Relaxed point defects in Ca2CuGe (P21/m)

Each is one defect in a periodic cell, named by the atoms that it adds and removes. Nearby atoms may have rearranged, and its site needn't be the most stable one. Unless it was free, the lattice is the bulk crystal's, which may come from another functional.

One Ca vacancy (Ca23Cu12Ge12, net moment 0.8 μB), relaxed in r2SCAN:
47
Lattice="-5.7963 8.6456 0.1297 8.731 0 7.5839 8.658 0 -7.9731" pbc="T T T"
Cu 4.623 7.554 -6.156
Cu 4.578 3.238 -6.131
Ge 5.755 1.079 -5.674
Ge 5.773 5.398 -5.704
Ca 8.755 1.068 -4.744
Ca 8.71 5.407 -4.676
Ca 2.923 5.36 -4.61
Ca 5.793 7.563 -3.481
Ca 5.841 3.182 -3.432
Ca 0.029 7.609 -3.262
Ge 8.769 3.295 -2.467
Ge 3.007 7.482 -2.365
Ge 8.725 7.577 -2.376
Ge 3.01 3.253 -2.298
Cu 3.829 1.064 -2.007
Cu 9.462 1.07 -1.981
Cu 9.861 5.423 -1.977
Cu 4.169 5.379 -1.872
Cu -1.619 5.406 -1.668
Ca 13.066 5.383 -0.775
Ca 13.062 1.097 -0.747
Ca 7.235 5.479 -0.66
Ca 1.53 5.357 -0.559
Ca 1.448 1.074 -0.494
Ca 9.969 3.182 0.24
Ca 10.115 7.564 0.307
Ca 4.448 3.161 0.39
Ca 4.207 7.642 0.358
Ca -1.444 3.256 0.549
Ca -1.362 7.597 0.524
Cu 7.482 7.589 1.606
Cu 1.789 3.232 1.696
Cu 7.524 3.273 1.736
Cu 1.758 7.542 1.836
Ge 8.49 1.088 1.997
Ge 8.619 5.42 2.036
Ge 2.94 1.073 2.117
Ge 2.886 5.401 2.133
Ca 11.586 1.09 2.896
Ca 5.817 5.44 3.204
Ca 5.808 1.091 3.278
Ca 2.907 3.235 4.393
Ca 8.69 3.248 4.368
Ca 2.891 7.588 4.477
Ge 5.895 7.537 5.443
Ge 5.846 3.265 5.466
Cu 7.035 1.098 5.922

One Cu vacancy (Ca24Cu11Ge12, net moment 0.4 μB), relaxed in r2SCAN:
47
Lattice="-5.7963 8.6456 0.1297 8.731 0 7.5839 8.658 0 -7.9731" pbc="T T T"
Cu 4.588 7.558 -6.117
Ge 5.767 1.08 -5.663
Ge 5.717 5.395 -5.713
Ca 8.686 5.435 -4.683
Ca 2.883 5.371 -4.551
Ca 8.735 1.081 -4.489
Ca 5.756 7.499 -3.453
Ca 5.79 3.248 -3.442
Ca -0.013 7.547 -3.302
Ge 8.729 3.326 -2.413
Ge 8.749 7.6 -2.389
Ge 2.974 3.216 -2.279
Ge 2.925 7.487 -2.285
Cu 9.881 5.448 -1.979
Cu 4.093 1.067 -1.886
Cu 4.085 5.375 -1.854
Ca 7.43 1.08 -0.795
Ca 13.071 5.406 -0.805
Ca 13.138 1.087 -0.736
Ca 7.253 5.436 -0.674
Ca 1.488 1.075 -0.53
Ca 1.458 5.364 -0.547
Ca 10.095 3.318 0.29
Ca 10.155 7.592 0.321
Ca 4.356 3.204 0.411
Ca 4.292 7.499 0.422
Ca -1.437 7.59 0.527
Ca -1.444 3.228 0.572
Cu 13.278 3.232 1.438
Cu 7.5 3.242 1.581
Cu 7.488 7.577 1.58
Cu 1.715 3.233 1.735
Cu 1.699 7.567 1.702
Ge 8.642 1.084 1.972
Ge 8.629 5.41 2.023
Ge 2.857 5.402 2.144
Ge 2.834 1.073 2.189
Ca 11.635 1.08 2.99
Ca 5.819 1.083 3.175
Ca 5.824 5.402 3.176
Ca 8.695 3.231 4.289
Ca 2.899 3.31 4.394
Ca 2.912 7.589 4.41
Ge 5.863 3.24 5.446
Ge 5.892 7.565 5.427
Cu 7.047 1.1 5.873
Cu 7.025 5.397 5.872

One Ge vacancy (Ca24Cu12Ge11, net moment 0.4 μB), relaxed in r2SCAN:
47
Lattice="-5.7963 8.6456 0.1297 8.731 0 7.5839 8.658 0 -7.9731" pbc="T T T"
Cu 4.341 7.4 -6.199
Cu 4.548 3.258 -6.127
Ge 5.665 1.095 -5.725
Ge 5.751 5.382 -5.662
Ca 8.711 1.079 -4.774
Ca 8.698 5.407 -4.681
Ca 2.87 5.391 -4.524
Ca 5.783 3.229 -3.424
Ca 5.761 7.504 -3.447
Ca -0.023 7.586 -3.292
Ge 8.765 3.219 -2.427
Ge 8.745 7.566 -2.434
Ge 2.964 7.581 -2.291
Ge 2.96 3.233 -2.234
Cu 9.899 1.077 -2.071
Cu 9.907 5.401 -1.995
Cu 4.113 5.406 -1.841
Cu 4.067 1.084 -1.747
Ca 13.051 1.085 -0.865
Ca 13.062 5.387 -0.811
Ca 7.283 5.394 -0.687
Ca 7.245 1.075 -0.631
Ca 1.479 5.435 -0.543
Ca 1.466 1.08 -0.423
Ca 10.122 3.234 0.283
Ca 10.123 7.573 0.266
Ca 4.331 3.316 0.438
Ca 4.341 7.572 0.426
Ca -1.463 3.234 0.542
Ca -1.482 7.496 0.578
Cu 7.498 3.232 1.597
Cu 1.509 3.402 1.635
Cu 7.519 7.57 1.586
Cu 1.669 7.559 1.72
Ge 8.705 1.073 2.027
Ge 8.635 5.407 2.017
Ge 2.932 5.425 2.176
Ca 11.626 1.085 3.092
Ca 5.917 1.078 3.154
Ca 5.842 5.411 3.194
Ca 8.725 3.234 4.305
Ca 2.909 3.294 4.387
Ca 2.943 7.569 4.423
Ge 5.889 3.238 5.42
Ge 5.901 7.58 5.481
Cu 7.034 1.077 5.847
Cu 7.043 5.402 5.874
